Relaxed structures from a DFT study of the Al adatom on Al/Zr-terminated L12 Al3Zr(111)

They can include metastable forms and reference structures, such as a clean host or a free molecule. Learned potentials proposed many of the starting structures, and made any amorphous part.

The clean face (15 Al and 5 Zr atoms), relaxed in r2SCAN with the first 8 atoms held:
20
Lattice="5.7789 0 0 2.8895 5.0047 0 0 0 24" pbc="T T F"
Zr 2.889 1.668 6.5
Al 5.779 1.668 6.5
Al 4.334 4.171 6.5
Al 7.224 4.171 6.5
Zr 0 0 8.859
Al 2.889 0 8.859
Al 1.445 2.502 8.859
Al 4.334 2.502 8.859
Al 1.441 0.832 11.218
Al 4.338 0.832 11.218
Al 2.889 3.34 11.218
Zr 5.779 3.336 11.24
Zr 2.889 1.668 13.544
Al 5.779 1.695 13.625
Al 4.358 4.157 13.625
Al 7.2 4.157 13.625
Zr 0 0 15.831
Al 4.342 2.507 16.138
Al 7.216 2.507 16.138
Al 5.779 4.996 16.138

A slab (45 Al and 15 Zr atoms), relaxed in r2SCAN with the first 24 atoms held:
60
Lattice="0 10.0094 0 -8.6684 5.0047 0 0 0 24" pbc="T T F"
Zr -2.889 1.668 6.5
Al 0 1.668 6.5
Al -7.224 4.171 6.5
Al -4.334 4.171 6.5
Al -1.445 4.171 6.5
Zr -5.779 6.673 6.5
Al -2.889 6.673 6.5
Zr 0 6.673 6.5
Al -7.224 9.175 6.5
Al -4.334 9.175 6.5
Al -1.445 9.175 6.5
Al -5.779 11.678 6.5
Zr 0 0 8.859
Al -4.334 2.502 8.859
Al -1.445 2.502 8.859
Al -5.779 5.005 8.859
Zr -2.889 5.005 8.859
Al 0 5.005 8.859
Al -7.224 7.507 8.859
Al -4.334 7.507 8.859
Al -1.445 7.507 8.859
Zr -5.779 10.009 8.859
Al -2.889 10.009 8.859
Al -7.224 12.512 8.859
Al -1.442 0.832 11.22
Zr -5.779 3.336 11.241
Al -2.889 3.34 11.22
Zr 0 3.337 11.241
Al -7.226 5.837 11.22
Al -4.331 5.837 11.22
Al -1.447 5.837 11.22
Al -5.779 8.344 11.22
Zr -2.889 8.341 11.241
Al 0 8.344 11.22
Al -7.221 10.842 11.22
Al -4.337 10.842 11.22
Zr -2.889 1.668 13.549
Zr -5.779 6.673 13.549
Zr 0 6.673 13.549
Al 0 1.696 13.627
Al -7.2 4.157 13.627
Al -4.358 4.157 13.627
Al -1.421 4.157 13.627
Al -2.889 6.7 13.627
Al -7.248 9.162 13.627
Al -4.31 9.162 13.627
Al -1.469 9.161 13.627
Al -5.779 11.705 13.627
Zr 0 0 15.83
Zr -2.889 5.005 15.83
Zr -5.779 10.009 15.83
Al -4.343 2.507 16.142
Al -1.436 2.507 16.142
Al -5.779 4.994 16.142
Al 0 4.994 16.142
Al -7.233 7.512 16.142
Al -4.325 7.512 16.142
Al -1.454 7.512 16.142
Al -2.889 9.999 16.142
Al -7.215 12.517 16.142

A slab (46 Al and 15 Zr atoms), relaxed in r2SCAN with the first 24 atoms held:
61
Lattice="0 10.0094 0 -8.6684 5.0047 0 0 0 24" pbc="T T F"
Zr -2.889 1.668 6.5
Al 0 1.668 6.5
Al -7.224 4.171 6.5
Al -4.334 4.171 6.5
Al -1.445 4.171 6.5
Zr -5.779 6.673 6.5
Al -2.889 6.673 6.5
Zr 0 6.673 6.5
Al -7.224 9.175 6.5
Al -4.334 9.175 6.5
Al -1.445 9.175 6.5
Al -5.779 11.678 6.5
Zr 0 0 8.859
Al -4.334 2.502 8.859
Al -1.445 2.502 8.859
Al -5.779 5.005 8.859
Zr -2.889 5.005 8.859
Al 0 5.005 8.859
Al -7.224 7.507 8.859
Al -4.334 7.507 8.859
Al -1.445 7.507 8.859
Zr -5.779 10.009 8.859
Al -2.889 10.009 8.859
Al -7.224 12.512 8.859
Al -1.438 0.83 11.223
Zr -5.779 3.337 11.237
Al -2.888 3.344 11.22
Zr 0 3.336 11.245
Al -7.23 5.837 11.22
Al -4.327 5.837 11.22
Al -1.451 5.835 11.222
Al -5.779 8.349 11.222
Zr -2.889 8.341 11.246
Al -0.002 8.348 11.22
Al -7.219 10.839 11.22
Al -4.339 10.839 11.22
Zr -2.893 1.671 13.552
Al -0.005 1.694 13.633
Al -7.217 4.168 13.607
Al -4.341 4.167 13.607
Al -1.42 4.163 13.632
Zr -5.779 6.669 13.553
Al -2.884 6.699 13.632
Al -7.244 9.158 13.633
Al -4.314 9.158 13.633
Al -1.47 9.168 13.633
Zr -8.665 11.68 13.553
Al -5.779 11.686 13.607
Zr -8.649 4.994 15.852
Zr -2.909 4.994 15.852
Zr -5.779 10.033 15.852
Al -4.27 2.466 16.051
Al -1.409 2.498 16.128
Al -0.022 4.976 16.128
Al -5.779 5.079 16.051
Al -7.237 7.541 16.129
Al -4.321 7.541 16.129
Al -1.48 7.502 16.128
Al -2.868 9.982 16.128
Al -7.289 12.474 16.052
Al -5.78 3.337 18.112

A slab (46 Al and 15 Zr atoms), relaxed in r2SCAN with the first 24 atoms held:
61
Lattice="0 10.0094 0 -8.6684 5.0047 0 0 0 24" pbc="T T F"
Zr -2.889 1.668 6.5
Al 0 1.668 6.5
Al -7.224 4.171 6.5
Al -4.334 4.171 6.5
Al -1.445 4.171 6.5
Zr -5.779 6.673 6.5
Al -2.889 6.673 6.5
Zr 0 6.673 6.5
Al -7.224 9.175 6.5
Al -4.334 9.175 6.5
Al -1.445 9.175 6.5
Al -5.779 11.678 6.5
Zr 0 0 8.859
Al -4.334 2.502 8.859
Al -1.445 2.502 8.859
Al -5.779 5.005 8.859
Zr -2.889 5.005 8.859
Al 0 5.005 8.859
Al -7.224 7.507 8.859
Al -4.334 7.507 8.859
Al -1.445 7.507 8.859
Zr -5.779 10.009 8.859
Al -2.889 10.009 8.859
Al -7.224 12.512 8.859
Al -1.438 0.83 11.223
Zr -5.779 3.336 11.237
Al -2.888 3.343 11.22
Zr 0 3.336 11.246
Al -7.23 5.837 11.22
Al -4.327 5.836 11.22
Al -1.451 5.835 11.223
Al -5.779 8.348 11.223
Zr -2.889 8.341 11.246
Al -0.001 8.348 11.22
Al -7.218 10.839 11.22
Al -4.339 10.839 11.22
Zr -2.893 1.669 13.553
Al -0.006 1.693 13.633
Al -7.217 4.166 13.608
Al -4.341 4.166 13.608
Al -1.42 4.162 13.633
Zr -5.779 6.668 13.553
Al -2.884 6.698 13.633
Al -7.243 9.157 13.633
Al -4.315 9.157 13.633
Al -1.47 9.166 13.633
Zr -8.665 11.679 13.554
Al -5.779 11.685 13.608
Zr -2.91 4.992 15.854
Zr -5.78 10.03 15.853
Zr -8.65 15.002 15.853
Al -1.41 2.496 16.13
Al -0.023 4.976 16.13
Al -5.78 5.078 16.052
Al -7.238 7.539 16.129
Al -4.322 7.539 16.13
Al -1.481 7.501 16.13
Al -2.868 9.98 16.13
Al -7.288 12.474 16.052
Al -4.271 12.473 16.052
Al -5.779 3.336 18.115

A slab (46 Al and 15 Zr atoms), relaxed in r2SCAN with the first 24 atoms held:
61
Lattice="0 10.0094 0 -8.6684 5.0047 0 0 0 24" pbc="T T F"
Zr -2.889 1.668 6.5
Al 0 1.668 6.5
Al -7.224 4.171 6.5
Al -4.334 4.171 6.5
Al -1.445 4.171 6.5
Zr -5.779 6.673 6.5
Al -2.889 6.673 6.5
Zr 0 6.673 6.5
Al -7.224 9.175 6.5
Al -4.334 9.175 6.5
Al -1.445 9.175 6.5
Al -5.779 11.678 6.5
Zr 0 0 8.859
Al -4.334 2.502 8.859
Al -1.445 2.502 8.859
Al -5.779 5.005 8.859
Zr -2.889 5.005 8.859
Al 0 5.005 8.859
Al -7.224 7.507 8.859
Al -4.334 7.507 8.859
Al -1.445 7.507 8.859
Zr -5.779 10.009 8.859
Al -2.889 10.009 8.859
Al -7.224 12.512 8.859
Al -1.434 0.83 11.216
Al -2.89 3.348 11.216
Zr -0.008 3.342 11.244
Al -7.216 5.843 11.235
Al -4.34 5.843 11.235
Al -1.454 5.834 11.216
Al -5.778 8.333 11.235
Zr -2.879 8.347 11.244
Al -7.214 10.837 11.216
Al -4.342 10.837 11.216
Zr -5.778 13.335 11.244
Al -8.666 13.357 11.216
Zr -2.888 1.668 13.537
Zr -8.667 11.678 13.537
Al -0.016 1.675 13.601
Al -4.33 4.153 13.601
Al -2.871 6.68 13.601
Al -7.237 9.187 13.601
Al -4.319 9.187 13.601
Al -7.225 14.162 13.601
Al -1.424 4.16 13.653
Zr -5.777 6.673 13.672
Al -1.463 9.165 13.653
Al -5.778 11.7 13.653
Zr -8.608 5.04 15.872
Zr -2.947 5.039 15.872
Zr -5.778 9.942 15.872
Al -5.777 4.666 15.964
Al -7.516 7.677 15.965
Al -4.039 7.677 15.964
Al -1.526 2.53 16.145
Al -0.063 5.063 16.145
Al -1.361 7.535 16.145
Al -2.824 10.067 16.145
Al -7.24 12.428 16.145
Al -4.315 12.428 16.145
Al -5.778 6.674 17.56
